Relaxed surfaces of Lu9Fe5C9 (P21/m)

Miller indices refer to the conventional cell with roughly a = 6.2 Å, b = 4.9 Å, c = 22.4 Å, beta = 100.8°. A slab's termination, or an adsorbate's site, needn't be the most stable one. Unless it was free, the lattice is the bulk crystal's, which may come from another functional.

A (001) slab (36 C, 20 Fe and 36 Lu atoms, net moment 2 μB), relaxed in r2SCAN with the first 72 atoms held:
92
Lattice="4.8905 0 0 0 6.1906 0 0 0 58.0341" pbc="T T F"
Lu 1.223 6.131 12.331
C 3.668 6.168 12.403
C 1.223 3.929 13.353
Lu 3.668 3.965 13.425
Fe 3.668 0.569 14.179
Lu 1.223 2.136 14.905
C 3.668 2.225 15.132
C 3.668 5.288 15.38
Lu 1.223 5.216 15.525
Fe 3.668 3.643 16.274
Lu 3.668 0.849 17.043
C 1.223 0.799 17.154
C 3.668 3.128 18.003
Lu 1.223 3.082 18.136
Fe 1.223 0.282 18.9
Lu 3.668 4.899 19.683
C 1.223 4.823 19.798
C 1.223 1.717 20.022
Lu 3.668 1.806 20.252
Fe 1.223 3.359 21.035
Lu 1.223 6.183 21.749
C 3.668 6.177 21.729
C 1.223 4.007 22.808
Lu 3.668 4.056 22.998
Fe 3.668 1.092 23.19
Fe 1.223 5.098 24.345
Lu 1.223 2.134 24.537
C 3.668 2.183 24.728
C 1.223 0.013 25.806
Lu 3.668 0.007 25.787
Fe 3.668 2.832 26.5
Lu 1.223 4.385 27.283
C 3.668 4.474 27.513
C 3.668 1.368 27.737
Lu 1.223 1.292 27.852
Fe 3.668 5.908 28.635
Lu 3.668 3.108 29.399
C 1.223 3.063 29.532
C 3.668 5.392 30.381
Lu 1.223 5.341 30.492
Fe 1.223 2.547 31.262
Lu 3.668 0.975 32.01
C 1.223 0.903 32.155
C 1.223 3.966 32.403
Lu 3.668 4.055 32.631
Fe 1.223 5.622 33.357
Lu 1.223 2.226 34.11
C 3.668 2.262 34.182
C 1.223 0.023 35.132
Lu 3.668 0.059 35.204
Fe 3.668 2.854 35.958
Lu 1.223 4.421 36.684
C 3.668 4.509 36.912
C 3.668 1.382 37.159
Lu 1.223 1.31 37.304
Fe 3.668 5.928 38.053
Lu 3.668 3.134 38.822
C 1.223 3.084 38.933
C 3.668 5.413 39.782
Lu 1.223 5.367 39.915
Fe 1.223 2.567 40.679
Lu 3.668 0.993 41.462
C 1.223 0.917 41.577
C 1.223 4.002 41.801
Lu 3.668 4.091 42.031
Fe 1.223 5.643 42.814
Lu 1.223 2.277 43.528
C 3.668 2.272 43.508
C 1.223 0.101 44.587
Lu 3.668 0.151 44.778
Fe 3.668 3.377 44.969
Fe 1.223 1.193 46.124
Lu 3.668 1.062 7.633
C 1.223 0.794 7.854
C 3.668 3.001 8.684
Lu 1.223 3.115 8.667
Fe 1.223 0.289 9.506
Lu 3.668 4.853 10.183
C 1.223 4.82 10.388
C 1.223 1.7 10.651
Lu 3.668 1.772 10.754
Fe 1.223 3.34 11.575
Lu 1.223 4.426 46.324
C 3.668 4.455 46.559
Lu 3.668 2.259 47.53
C 1.223 2.278 47.622
Fe 3.668 5.036 48.394
Lu 1.223 0.498 49.03
C 3.668 0.451 49.269
Lu 1.223 3.517 49.531
C 3.668 3.642 49.507
Fe 3.668 1.97 50.294

A (001) slab (36 C, 20 Fe and 36 Lu atoms, net moment 0.4 μB), relaxed in r2SCAN with the first 72 atoms held:
92
Lattice="4.8905 0 0 0 6.1906 0 0 0 58.0447" pbc="T T F"
Lu 3.668 0.849 12.332
C 1.223 0.799 12.443
C 3.668 3.128 13.292
Lu 1.223 3.082 13.425
Fe 1.223 0.282 14.189
Lu 3.668 4.899 14.972
C 1.223 4.823 15.087
C 1.223 1.717 15.311
Lu 3.668 1.806 15.541
Fe 1.223 3.359 16.324
Lu 1.223 6.183 17.038
C 3.668 6.177 17.018
C 1.223 4.007 18.097
Lu 3.668 4.056 18.288
Fe 3.668 1.092 18.479
Fe 1.223 5.098 19.634
Lu 1.223 2.134 19.826
C 3.668 2.183 20.017
C 1.223 0.013 21.095
Lu 3.668 0.007 21.076
Fe 3.668 2.832 21.789
Lu 1.223 4.385 22.572
C 3.668 4.474 22.802
C 3.668 1.368 23.026
Lu 1.223 1.292 23.141
Fe 3.668 5.908 23.924
Lu 3.668 3.108 24.688
C 1.223 3.063 24.821
C 3.668 5.392 25.67
Lu 1.223 5.341 25.781
Fe 1.223 2.547 26.551
Lu 3.668 0.975 27.299
C 1.223 0.903 27.444
C 1.223 3.966 27.692
Lu 3.668 4.055 27.92
Fe 1.223 5.622 28.646
Lu 1.223 2.226 29.399
C 3.668 2.262 29.471
C 1.223 0.023 30.421
Lu 3.668 0.059 30.493
Fe 3.668 2.854 31.247
Lu 1.223 4.421 31.973
C 3.668 4.509 32.201
C 3.668 1.382 32.448
Lu 1.223 1.31 32.593
Fe 3.668 5.928 33.342
Lu 3.668 3.134 34.111
C 1.223 3.084 34.222
C 3.668 5.413 35.071
Lu 1.223 5.367 35.204
Fe 1.223 2.567 35.968
Lu 3.668 0.993 36.751
C 1.223 0.917 36.867
C 1.223 4.002 37.09
Lu 3.668 4.091 37.32
Fe 1.223 5.643 38.103
Lu 1.223 2.277 38.817
C 3.668 2.272 38.797
C 1.223 0.101 39.876
Lu 3.668 0.151 40.067
Fe 3.668 3.377 40.258
Fe 1.223 1.193 41.413
Lu 1.223 4.419 41.605
C 3.668 4.468 41.796
C 1.223 2.298 42.874
Lu 3.668 2.292 42.855
Fe 3.668 5.117 43.569
Lu 1.223 0.479 44.351
C 3.668 0.568 44.581
C 3.668 3.653 44.805
Lu 1.223 3.577 44.92
Fe 3.668 2.003 45.703
Lu 1.223 5.942 7.622
C 3.668 0.016 7.849
Lu 3.668 3.89 8.65
C 1.223 3.994 8.662
Fe 3.668 0.526 9.501
Lu 1.223 2.151 10.16
C 3.668 2.179 10.393
C 3.668 5.294 10.646
Lu 1.223 5.224 10.728
Fe 3.668 3.65 11.544
Lu 3.668 5.395 46.457
C 1.223 5.345 46.64
Lu 1.223 1.419 47.492
C 3.668 1.428 47.513
Fe 1.223 4.861 48.415
Lu 3.668 3.205 48.94
C 1.223 3.237 49.196
C 1.223 0.069 49.5
Lu 3.668 0.223 49.514
Fe 1.223 1.753 50.253
